Relaxed structures from a DFT study of gaseous SnMe3(OPh); name: trimethyl(phenoxo)tin

They can include metastable forms and fragments. An ion may have rearranged or come apart. Learned potentials proposed many of the starting structures.

The neutral form of SnMe3(OPh) (9 C, 14 H, 1 O and 1 Sn atoms, singlet), relaxed in ωB97X-D3(BJ):
25
pbc="F F F"
Sn 0.026 0.602 -1.68
C -1.768 1.604 -1.138
H -1.641 2.048 -0.14
H -1.996 2.406 -1.855
H -2.617 0.906 -1.105
C 1.362 1.78 -2.824
H 0.949 1.982 -3.824
H 1.544 2.738 -2.316
H 2.32 1.254 -2.937
C -0.257 -1.355 -2.454
H 0.677 -1.927 -2.35
H -0.526 -1.312 -3.521
H -1.053 -1.883 -1.911
C -0.604 -0.788 1.246
C -1.008 -1.359 2.456
C -0.175 -1.323 3.573
C 1.077 -0.708 3.464
C 1.489 -0.135 2.264
C 0.652 -0.167 1.134
O 1.099 0.4 -0.005
H -1.276 -0.831 0.383
H -1.99 -1.838 2.519
H -0.495 -1.77 4.518
H 1.744 -0.672 4.331
H 2.464 0.349 2.172

The cation of SnMe3(OPh) (9 C, 14 H, 1 O and 1 Sn atoms, charge +1, doublet), relaxed in ωB97X-D3(BJ):
25
pbc="F F F"
Sn -0.069 0.646 -1.852
C -1.836 1.633 -1.247
H -1.632 2.249 -0.359
H -2.175 2.298 -2.055
H -2.641 0.92 -1.021
C 1.429 1.813 -2.75
H 1.14 2.061 -3.782
H 1.568 2.746 -2.187
H 2.376 1.256 -2.773
C -0.231 -1.372 -2.441
H 0.74 -1.874 -2.328
H -0.524 -1.422 -3.501
H -0.988 -1.903 -1.847
C -0.73 -0.772 1.308
C -1.043 -1.353 2.51
C -0.1 -1.354 3.571
C 1.174 -0.761 3.415
C 1.514 -0.172 2.221
C 0.568 -0.159 1.123
O 0.92 0.394 0.031
H -1.445 -0.761 0.483
H -2.021 -1.818 2.659
H -0.365 -1.822 4.524
H 1.883 -0.773 4.246
H 2.486 0.298 2.055

The anion of SnMe3(OPh) (9 C, 14 H, 1 O and 1 Sn atoms, charge -1, doublet), relaxed in ωB97X-D3(BJ):
25
pbc="F F F"
Sn -0.512 1.033 -1.302
C -2.049 2.442 -2.165
H -1.623 3.449 -2.305
H -2.364 2.043 -3.147
H -2.929 2.515 -1.505
C 0.838 0.98 -2.993
H 0.277 0.728 -3.91
H 1.328 1.956 -3.147
H 1.614 0.22 -2.818
C -1.66 -0.802 -1.489
H -1.042 -1.662 -1.189
H -1.974 -0.933 -2.54
H -2.567 -0.782 -0.862
C -0.141 -0.611 1.823
C -0.157 -1.072 3.138
C 1.025 -1.408 3.81
C 2.238 -1.268 3.119
C 2.271 -0.804 1.807
C 1.079 -0.46 1.102
O 1.142 -0.045 -0.132
H -1.078 -0.359 1.32
H -1.12 -1.173 3.653
H 1.003 -1.77 4.842
H 3.18 -1.524 3.618
H 3.22 -0.693 1.274

The neutral form of SnMe2(OPh) (8 C, 11 H, 1 O and 1 Sn atoms, doublet), relaxed in ωB97X-D3(BJ):
21
pbc="F F F"
Sn 0.74 2.079 -0.413
C 0.149 1.987 1.65
H 0.527 1.059 2.102
H 0.532 2.852 2.21
H -0.951 1.983 1.686
C -0.357 3.534 -1.541
H -0.075 4.555 -1.245
H -1.429 3.377 -1.345
H -0.164 3.4 -2.614
C -1.066 -1.692 -0.706
C -0.99 -2.96 -0.134
C 0.157 -3.369 0.553
C 1.237 -2.491 0.651
C 1.174 -1.22 0.075
C 0.017 -0.803 -0.604
O -0.091 0.419 -1.177
H -1.96 -1.363 -1.241
H -1.844 -3.64 -0.222
H 0.21 -4.364 1.003
H 2.147 -2.797 1.176
H 2.035 -0.546 0.135

The cation of SnMe2(OPh) (8 C, 11 H, 1 O and 1 Sn atoms, charge +1, singlet), relaxed in ωB97X-D3(BJ):
21
pbc="F F F"
Sn -0.662 -1.3 0.513
C -1.995 -1.82 2.043
H -1.639 -1.368 2.979
H -3.001 -1.448 1.801
H -2.026 -2.914 2.142
C -0.307 -2.089 -1.393
H -0.082 -3.161 -1.309
H 0.552 -1.558 -1.826
H -1.194 -1.948 -2.025
C 2.169 0.92 -0.12
C 1.902 1.945 -1.009
C 0.597 2.486 -1.196
C -0.445 2.03 -0.431
C -0.221 0.973 0.517
C 1.098 0.393 0.627
O 1.159 -0.764 1.285
H 3.163 0.478 -0.021
H 2.723 2.344 -1.613
H 0.447 3.29 -1.919
H -1.434 2.493 -0.497
H -0.802 1.018 1.453

The anion of SnMe2(OPh) (8 C, 11 H, 1 O and 1 Sn atoms, charge -1, singlet), relaxed in ωB97X-D3(BJ):
21
pbc="F F F"
Sn 0.82 1.115 -1.956
C 0.812 2.646 -0.354
H 1.614 2.509 0.391
H 0.934 3.647 -0.808
H -0.16 2.619 0.167
C -0.916 2.019 -2.971
H -0.625 2.979 -3.436
H -1.715 2.212 -2.236
H -1.315 1.362 -3.763
C -1.155 -1.907 0.585
C -0.878 -2.717 1.682
C 0.331 -2.601 2.382
C 1.256 -1.645 1.946
C 0.992 -0.823 0.851
C -0.228 -0.929 0.13
O -0.529 -0.178 -0.901
H -2.099 -1.999 0.039
H -1.622 -3.458 2.001
H 0.546 -3.239 3.244
H 2.21 -1.532 2.475
H 1.727 -0.08 0.533
